Relaxed point defects in SrCa2Te2I2 (R-3m)

Each is one defect in a periodic cell, named by the atoms that it adds and removes. Nearby atoms may have rearranged, and its site needn't be the most stable one. Unless it was free, the lattice is the bulk crystal's, which may come from another functional.

Sb in place of one Te atom (Ca14I14SbSr7Te13, charge +1, atomic moments summing to 0.9 μB), relaxed in r2SCAN+rVV10:
49
Lattice="-11.3949 -3.9473 0 -9.1159 7.8946 0 -2.279 -1.3158 -14.4314" pbc="T T T"
Sr -15.96 -1.324 -14.413
Sr -11.405 -1.29 -14.43
Sr -18.24 2.634 -14.41
Sr -9.109 2.621 -14.429
Sr -13.591 -5.213 -14.331
Sr -6.895 -1.322 -14.326
Sr -13.713 2.58 -14.317
Te -11.404 3.95 -12.452
Te -11.374 -3.915 -12.413
Te -18.24 -0.005 -12.437
Te -13.688 -0.026 -12.411
Te -9.149 0.009 -12.416
Te -4.557 -0.012 -12.442
Te -15.98 3.937 -12.394
Ca -13.68 -2.643 -10.595
Ca -9.118 -2.619 -10.575
Ca -15.969 1.301 -10.593
Ca -11.414 1.319 -10.602
Ca -6.851 1.315 -10.615
Ca -13.681 5.261 -10.606
Ca -9.121 5.258 -10.62
I -15.963 -1.341 -8.896
I -11.412 -1.308 -8.894
I -6.836 -1.305 -8.883
I -18.254 2.619 -8.905
I -13.685 2.637 -8.896
I -9.136 2.633 -8.9
I -11.397 6.568 -8.902
I -11.341 -3.908 -5.618
I -13.66 0.097 -5.594
I -16.039 3.89 -5.602
I -6.761 3.905 -5.588
I -9.102 0.022 -5.54
I -4.514 -0.038 -5.497
I -11.415 4.008 -5.517
Ca -13.603 -2.527 -3.974
Ca -9.014 5.286 -3.972
Ca -13.835 5.173 -3.925
Ca -9.117 -2.614 -3.828
Ca -15.951 1.3 -3.81
Ca -11.382 1.343 -3.833
Ca -6.837 1.326 -3.816
Te -11.412 -1.339 -2.007
Te -6.815 -1.304 -2.002
Te -18.262 2.63 -2.007
Te -4.505 2.56 -2.013
Te -13.663 2.661 -2.001
Te -9.16 2.717 -2.009
Sb -11.368 6.587 -2.039

Sb in place of one Te atom (Ca14I14SbSr7Te13, charge +3), loosely relaxed in r2SCAN+rVV10:
49
Lattice="-11.3949 -3.9473 0 -9.1159 7.8946 0 -2.279 -1.3158 -14.4314" pbc="T T T"
Sr -15.996 -1.301 -14.332
Sr -11.459 -1.287 -14.299
Sr -2.271 -1.301 -14.328
Sr -13.711 2.614 -14.319
Sr -9.134 2.648 -14.297
Sr -18.242 2.663 -14.293
Sr -7.012 -1.221 -14.184
Te -11.418 -3.908 -12.358
Te -13.721 0.028 -12.353
Te -4.565 -0.023 -12.367
Te -11.47 3.966 -12.372
Te -18.252 0.014 -12.337
Te -9.217 0.081 -12.262
Te -15.988 3.977 -12.34
Ca -9.17 5.277 -10.704
Ca -13.666 -2.603 -10.538
Ca -9.16 -2.556 -10.484
Ca -15.966 1.305 -10.518
Ca -6.827 1.327 -10.506
Ca -11.522 1.357 -10.479
Ca -13.728 5.282 -10.507
I -15.918 -1.35 -8.855
I -11.438 -1.274 -8.783
I -6.859 -1.28 -8.768
I -18.374 2.601 -8.788
I -13.764 2.694 -8.777
I -9.176 2.76 -8.753
I -11.32 6.538 -8.752
Ca -9.045 5.228 -6.601
I -13.692 0.163 -5.577
I -6.553 3.737 -5.594
I -16.206 3.89 -5.555
I -9.151 0.053 -5.475
I -11.501 -3.726 -5.443
I -4.474 -0.087 -5.38
I -11.628 3.965 -5.402
Ca -13.752 -2.337 -3.873
Ca -14.03 5.15 -3.877
Ca -15.971 1.307 -3.767
Ca -11.447 1.312 -3.756
Ca -6.826 1.272 -3.779
Ca -9.173 -2.538 -3.739
Sb -9.428 5.456 -2.964
Te -18.311 2.602 -1.979
Te -9.138 2.733 -1.985
Te -11.463 -1.316 -1.922
Te -6.87 -1.287 -1.887
Te -4.586 2.598 -1.911
Te -13.719 2.692 -1.936

Sb in place of one Te atom (Ca14I14SbSr7Te13, charge +2, atomic moments summing to 0.4 μB), loosely relaxed in r2SCAN+rVV10:
49
Lattice="-11.3949 -3.9473 0 -9.1159 7.8946 0 -2.279 -1.3158 -14.4314" pbc="T T T"
Sr -9.143 2.692 -14.368
Sr -11.36 6.534 -14.37
Sr -15.968 -1.312 -14.334
Sr -11.446 -1.294 -14.321
Sr -13.714 2.631 -14.291
Sr -18.235 2.662 -14.341
Sr -6.975 -1.221 -14.206
Te -11.417 -3.914 -12.362
Te -18.255 0 -12.362
Te -4.543 -0.032 -12.37
Te -13.71 0.019 -12.348
Te -9.2 0.081 -12.3
Te -15.995 3.985 -12.342
Te -11.44 3.96 -12.339
Ca -9.134 5.279 -10.661
Ca -16.025 1.287 -10.555
Ca -13.669 -2.597 -10.546
Ca -9.162 -2.582 -10.501
Ca -6.836 1.33 -10.53
Ca -11.488 1.364 -10.498
Ca -13.726 5.273 -10.525
I -13.836 2.636 -8.891
I -15.948 -1.351 -8.839
I -11.432 -1.255 -8.817
I -6.863 -1.28 -8.794
I -18.359 2.612 -8.763
I -9.142 2.752 -8.763
I -11.331 6.551 -8.763
Ca -9.255 5.263 -6.302
I -11.792 3.695 -5.695
I -13.759 0.148 -5.574
I -11.434 -3.611 -5.516
I -9.112 0.035 -5.457
I -6.641 3.837 -5.538
I -16.042 3.961 -5.499
I -4.426 -0.091 -5.382
Ca -13.713 -2.335 -3.883
Ca -11.452 1.29 -3.779
Ca -6.796 1.298 -3.79
Ca -13.753 5.146 -3.789
Ca -9.089 -2.592 -3.7
Ca -15.985 1.378 -3.712
Sb -9.969 5.455 -2.725
Te -9.199 2.765 -2.02
Te -11.44 -1.336 -1.931
Te -6.797 -1.249 -1.9
Te -4.553 2.603 -1.918
Te -18.204 2.667 -1.935
Te -13.661 2.652 -1.913

Sb in place of one Te atom (Ca32I32SbSr16Te31, charge -1), relaxed in r2SCAN+rVV10:
112
Lattice="9.1159 -5.2631 -14.4314 0 10.5262 -14.4314 9.1159 5.2631 14.4314" pbc="T T T"
Sr 9.117 5.264 -28.855
I 9.117 5.263 -23.337
I 9.117 2.592 -19.984
I 6.802 6.599 -19.986
I 11.432 6.6 -19.985
Ca 9.117 0.017 -18.223
Ca 6.92 3.996 -18.185
Ca 11.315 3.996 -18.183
Ca 9.116 7.8 -18.184
Ca 4.571 7.887 -18.224
Ca 13.662 7.888 -18.224
Te 9.117 -2.633 -16.418
Te 6.826 1.292 -16.417
Te 11.41 1.29 -16.416
Te 4.531 5.266 -16.418
Sb 9.117 5.264 -16.395
Te 13.706 5.266 -16.417
Te 2.278 9.213 -16.418
Te 6.821 9.235 -16.417
Te 11.412 9.235 -16.417
Te 15.957 9.213 -16.419
Sr 9.118 2.69 -14.47
Sr 6.889 6.55 -14.472
Sr 11.347 6.55 -14.47
Sr 6.839 -1.311 -14.427
Sr 11.395 -1.31 -14.427
Sr 4.577 2.642 -14.434
Sr 13.658 2.642 -14.433
Sr 2.285 6.578 -14.427
Sr 15.951 6.578 -14.427
Sr 4.562 10.524 -14.427
Sr 9.117 10.506 -14.433
Sr 13.672 10.524 -14.427
Te 9.117 0.009 -12.439
Te 6.829 3.943 -12.408
Te 11.405 3.942 -12.407
Te 4.567 7.891 -12.438
Te 9.117 7.905 -12.407
Te 13.668 7.891 -12.439
Ca 9.117 -2.622 -10.63
Ca 6.843 1.324 -10.629
Ca 11.392 1.324 -10.629
Ca 4.569 5.263 -10.629
Ca 9.117 5.264 -10.632
Ca 13.666 5.263 -10.629
Ca 2.29 9.206 -10.63
Ca 6.844 9.204 -10.628
Ca 11.392 9.203 -10.629
Ca 15.946 9.205 -10.63
I 6.836 -1.312 -8.905
I 11.399 -1.312 -8.905
I 4.553 2.628 -8.892
I 9.118 2.632 -8.891
I 13.682 2.629 -8.892
I 2.284 6.575 -8.904
I 6.839 6.58 -8.891
I 11.397 6.58 -8.891
I 15.952 6.575 -8.905
I 4.566 10.527 -8.904
I 9.119 10.534 -8.892
I 13.671 10.526 -8.905
I 4.547 0 -5.522
I 9.115 -0.024 -5.5
I 13.683 0.001 -5.522
I 2.274 3.939 -5.522
I 6.837 3.948 -5.521
I 11.395 3.948 -5.522
I 15.958 3.94 -5.522
I 4.538 7.907 -5.5
I 9.117 7.895 -5.522
I 13.697 7.906 -5.501
I 11.39 11.85 -5.523
I 6.842 11.851 -5.522
Ca 2.281 1.318 -3.792
Ca 6.84 1.304 -3.799
Ca 11.392 1.304 -3.799
Ca 15.951 1.318 -3.792
Ca 4.549 5.272 -3.8
Ca 9.117 5.263 -3.794
Ca 13.684 5.272 -3.8
Ca 6.827 9.214 -3.8
Ca 11.41 9.214 -3.8
Ca 9.117 13.156 -3.792
Te 4.56 2.633 -1.99
Te 9.116 2.631 -1.986
Te 13.673 2.633 -1.99
Te 6.838 6.58 -1.987
Te 11.398 6.58 -1.987
Te 9.118 10.525 -1.99
Sr 6.835 3.946 0.001
Sr 11.399 3.946 0.001
Sr 9.118 7.899 0.001
Te 2.281 1.317 2
Te 6.841 1.319 2.001
Te 11.393 1.319 2.001
Te 15.952 1.317 1.999
Te 4.563 5.265 2.001
Te 9.117 5.263 1.998
Te 13.671 5.265 2
Te 6.839 9.207 2
Te 11.396 9.207 2
Te 9.117 13.157 2
Ca 4.562 2.633 3.806
Ca 9.117 2.629 3.806
Ca 13.674 2.632 3.806
Ca 6.836 6.581 3.806
Ca 11.399 6.581 3.806
Ca 9.119 10.525 3.806
I 11.393 3.95 5.534
I 6.843 3.95 5.535
I 9.118 7.89 5.535
I 9.116 5.263 8.913

Sb in place of one Te atom (Ca32I32SbSr16Te31, atomic moments summing to 0.4 μB), relaxed in r2SCAN+rVV10:
112
Lattice="9.1159 -5.2631 -14.4314 0 10.5262 -14.4314 9.1159 5.2631 14.4314" pbc="T T T"
I 9.121 5.268 -23.347
I 6.806 6.593 -20.007
I 11.472 6.611 -20.043
I 9.119 2.67 -19.942
Ca 9.159 7.877 -18.354
Ca 11.453 4.017 -18.301
Ca 9.107 0.035 -18.229
Ca 6.799 3.984 -18.248
Ca 4.552 7.888 -18.239
Ca 13.698 7.904 -18.24
Te 9.116 -2.613 -16.426
Te 6.834 1.341 -16.412
Te 11.373 1.394 -16.425
Te 4.529 5.266 -16.416
Sb 9.107 5.259 -16.439
Te 13.704 5.276 -16.433
Te 6.878 9.139 -16.437
Te 2.282 9.216 -16.425
Te 11.398 9.186 -16.445
Te 15.962 9.219 -16.426
Sr 9.118 -5.253 -14.435
Sr 6.834 -1.303 -14.435
Sr 11.393 -1.292 -14.439
Sr 4.553 2.636 -14.427
Sr 13.676 2.649 -14.428
Sr 9.089 2.651 -14.366
Sr 6.812 6.531 -14.391
Sr 11.417 6.557 -14.429
Sr 4.572 10.513 -14.441
Sr 9.129 10.496 -14.441
Te 9.114 0.003 -12.428
Te 6.813 3.936 -12.39
Te 11.406 3.946 -12.409
Te 4.556 7.888 -12.432
Te 9.12 7.873 -12.443
Te 13.684 7.895 -12.438
Ca 9.12 -2.635 -10.639
Ca 6.832 1.314 -10.61
Ca 11.403 1.319 -10.62
Ca 4.55 5.263 -10.608
Ca 9.121 5.261 -10.617
Ca 13.681 5.264 -10.619
Ca 2.282 9.218 -10.635
Ca 6.851 9.202 -10.639
Ca 11.395 9.204 -10.638
Ca 15.954 9.217 -10.633
I 6.84 -1.316 -8.918
I 11.403 -1.313 -8.922
I 4.551 2.631 -8.894
I 9.12 2.634 -8.9
I 13.685 2.63 -8.898
I 2.279 6.589 -8.905
I 6.841 6.578 -8.906
I 11.398 6.579 -8.905
I 15.958 6.584 -8.907
I 4.574 10.521 -8.928
I 9.119 10.522 -8.913
I 13.67 10.524 -8.921
I 9.128 0.031 -5.552
I 4.56 0.004 -5.522
I 13.681 0.01 -5.527
I 11.398 3.949 -5.524
I 2.275 3.971 -5.517
I 6.842 3.95 -5.529
I 15.951 3.961 -5.517
I 4.592 7.89 -5.547
I 9.118 7.889 -5.523
I 13.651 7.888 -5.529
I 6.852 11.842 -5.531
I 11.383 11.841 -5.526
Ca 2.276 1.326 -3.806
Ca 6.846 1.307 -3.804
Ca 11.405 1.314 -3.803
Ca 15.955 1.326 -3.803
Ca 4.559 5.279 -3.801
Ca 9.12 5.258 -3.803
Ca 13.676 5.273 -3.795
Ca 6.852 9.215 -3.805
Ca 11.39 9.213 -3.801
Ca 9.118 13.161 -3.803
Te 4.562 2.635 -1.99
Te 9.122 2.621 -1.992
Te 13.677 2.635 -1.992
Te 6.841 6.583 -1.99
Te 11.394 6.581 -1.99
Te 9.118 10.529 -1.992
Sr 13.675 -0.004 -0.012
Sr 6.846 3.949 0
Sr 11.401 3.95 -0.002
Sr 9.122 7.902 0.001
Sr 11.386 11.847 0.003
Sr 6.849 11.851 -0.001
Te 2.287 1.321 1.975
Te 6.847 1.308 1.978
Te 11.397 1.311 1.98
Te 15.952 1.321 1.981
Te 4.561 5.27 1.986
Te 9.122 5.268 1.989
Te 13.675 5.268 1.993
Te 6.843 9.218 1.994
Te 11.396 9.217 1.999
Te 9.118 13.167 1.993
Ca 4.566 2.63 3.788
Ca 9.121 2.63 3.796
Ca 13.676 2.632 3.793
Ca 6.841 6.582 3.801
Ca 11.399 6.584 3.802
Ca 9.119 10.534 3.804
I 6.839 3.947 5.518
I 11.398 3.949 5.515
I 9.12 7.898 5.519
I 9.112 5.267 8.908
